Relaxed structures: I4/mmm In(110) on Fd-3m ZrW2(100)

5 cells of In(110) on 2 of ZrW2(100), with [1-13] along [001]; the film is strained by +2.9% and +1.9% in the plane and −3.8% along its normal. The learned potential PET-MAD placed the film on the substrate, for up to three pairs of terminations. DFT then relaxed up to 6 Å on each side of the interface, with the rest of the substrate held and the rest of the film rigid, and the same atoms of each slab alone.

The interface (In25W28Zr14), relaxed in r2SCAN+rVV10:
67
Lattice="5.3788 5.3788 0 -5.3788 5.3788 0 0 0 36" pbc="T T F"
Zr 0.013 2.688 6.519
Zr 0.013 8.067 6.519
W -2.681 4.049 7.281
W 2.698 4.049 7.281
W -2.683 6.711 7.284
W 2.696 6.711 7.284
Zr -5.374 5.374 8.185
Zr 0.005 5.374 8.185
W -1.337 2.689 9.13
W 1.346 2.69 9.132
W -1.337 8.068 9.13
W 1.347 8.069 9.132
Zr -2.687 5.377 10.071
Zr 2.692 5.377 10.071
W 0.002 1.335 11.029
W 0.002 4.04 11.027
W 0.002 6.714 11.029
W 0.002 9.418 11.027
Zr -2.689 2.689 11.982
Zr 2.689 2.689 11.982
W -4.034 5.379 12.933
W -1.345 5.379 12.933
W 1.345 5.379 12.933
W 4.034 5.379 12.933
Zr 0.004 2.689 13.898
Zr 0.001 8.07 13.897
W -2.691 4.041 14.843
W 2.694 4.043 14.849
W -2.69 6.725 14.844
W 2.694 6.716 14.845
Zr -0.002 0.004 15.826
Zr 0.004 5.382 15.804
W -1.33 2.692 16.731
W -1.333 8.084 16.745
W 1.33 8.062 16.735
W 1.331 2.698 16.752
Zr -2.689 5.388 17.62
Zr 2.68 5.381 17.662
W -0.051 4.086 18.646
W 0.002 6.699 18.645
W -0.004 1.335 18.691
W 0.013 9.441 18.697
In -2.682 2.72 19.281
In -2.671 8.043 19.316
In -3.523 5.41 20.656
In 3.879 5.394 20.772
In 0.879 5.35 21.013
In -0.125 2.629 21.413
In 0.042 8.162 21.425
In 2.684 3.1 22.645
In -1.906 4.801 23.016
In 2.503 7.002 23.053
In -0.852 2.69 25.219
In 3.451 4.841 25.219
In 0.224 5.917 25.219
In -3.003 6.993 25.219
In 1.3 9.144 25.219
In 0.225 0.533 27.465
In 1.301 3.76 27.465
In -1.926 4.836 27.465
In 2.377 6.988 27.465
In -0.851 8.063 27.465
In -0.85 2.689 29.711
In 3.453 4.84 29.711
In 0.225 5.916 29.711
In -3.002 6.992 29.711
In 1.301 9.143 29.711

The strained slab of I4/mmm In(110) alone (In25), relaxed in r2SCAN+rVV10:
25
Lattice="5.3788 5.3788 0 -5.3788 5.3788 0 0 0 22.4" pbc="T T F"
In -0.848 2.69 6.501
In 3.447 4.813 6.503
In 0.231 5.904 6.505
In -3.009 6.983 6.504
In 1.298 9.13 6.493
In 0.217 0.527 8.876
In 1.297 3.757 8.9
In -1.934 4.836 8.883
In 2.382 6.987 8.878
In -0.848 8.056 8.888
In -0.855 2.694 11.211
In 3.448 4.846 11.211
In 0.221 5.921 11.211
In -3.007 6.997 11.211
In 1.296 9.149 11.211
In 0.222 0.537 13.456
In 1.298 3.765 13.456
In -1.93 4.84 13.456
In 2.373 6.992 13.456
In -0.854 8.068 13.456
In -0.854 2.693 15.702
In 3.449 4.844 15.702
In 0.222 5.92 15.702
In -3.005 6.996 15.702
In 1.298 9.148 15.702

The interface (In25W28Zr14), relaxed in r2SCAN+rVV10:
67
Lattice="5.3788 5.3788 0 -5.3788 5.3788 0 0 0 35.84" pbc="T T F"
W -2.686 4.115 6.589
W 2.692 4.115 6.589
W -2.686 6.639 6.591
W 2.693 6.639 6.591
Zr -5.376 5.379 7.418
Zr 0.003 5.379 7.418
W -1.334 2.688 8.299
W 1.346 2.691 8.3
W -1.334 8.067 8.299
W 1.346 8.07 8.3
Zr -2.685 5.377 9.256
Zr 2.694 5.377 9.256
W 0.002 1.34 10.199
W 0.002 4.033 10.199
W 0.002 6.719 10.199
W 0.002 9.412 10.199
Zr -2.689 8.066 11.148
Zr 2.69 8.066 11.148
W -4.034 5.379 12.114
W -1.345 5.379 12.114
W 1.345 5.379 12.114
W 4.034 5.379 12.114
Zr 0 2.689 13.065
Zr 0 8.068 13.065
W -2.692 4.032 14.013
W 2.687 4.04 14.025
W -2.693 6.729 14.013
W 2.688 6.721 14.024
Zr -0.011 5.381 14.976
Zr 5.374 5.382 14.968
W -1.352 2.679 15.938
W 1.341 2.711 15.934
W -1.354 8.082 15.936
W 1.339 8.055 15.929
Zr -2.711 5.378 16.767
Zr 2.684 5.385 16.876
W 0.042 1.3 17.79
W -0.05 4.086 17.806
W -0.058 6.697 17.811
W 0.032 9.463 17.789
Zr 2.67 8.02 18.644
Zr 2.683 2.758 18.673
In -2.042 5.378 19.623
In 1.315 5.398 19.931
In 4.095 5.392 19.893
In 0.014 2.726 20.322
In 0.05 8.066 20.369
In -3.194 6.861 21.947
In -3.177 3.796 22.021
In -1.502 9.207 22.585
In -1.046 1.624 22.76
In 0.305 5.108 22.783
In 1.323 2.808 24.882
In -1.905 3.884 24.882
In 2.398 6.035 24.882
In -0.829 7.111 24.882
In 0.247 10.338 24.882
In -0.828 1.727 27.128
In 3.475 3.878 27.128
In 0.248 4.954 27.128
In -2.979 6.03 27.128
In 1.324 8.181 27.128
In 1.324 2.807 29.374
In -1.903 3.882 29.374
In 2.4 6.034 29.374
In -0.828 7.11 29.374
In 0.248 10.337 29.374
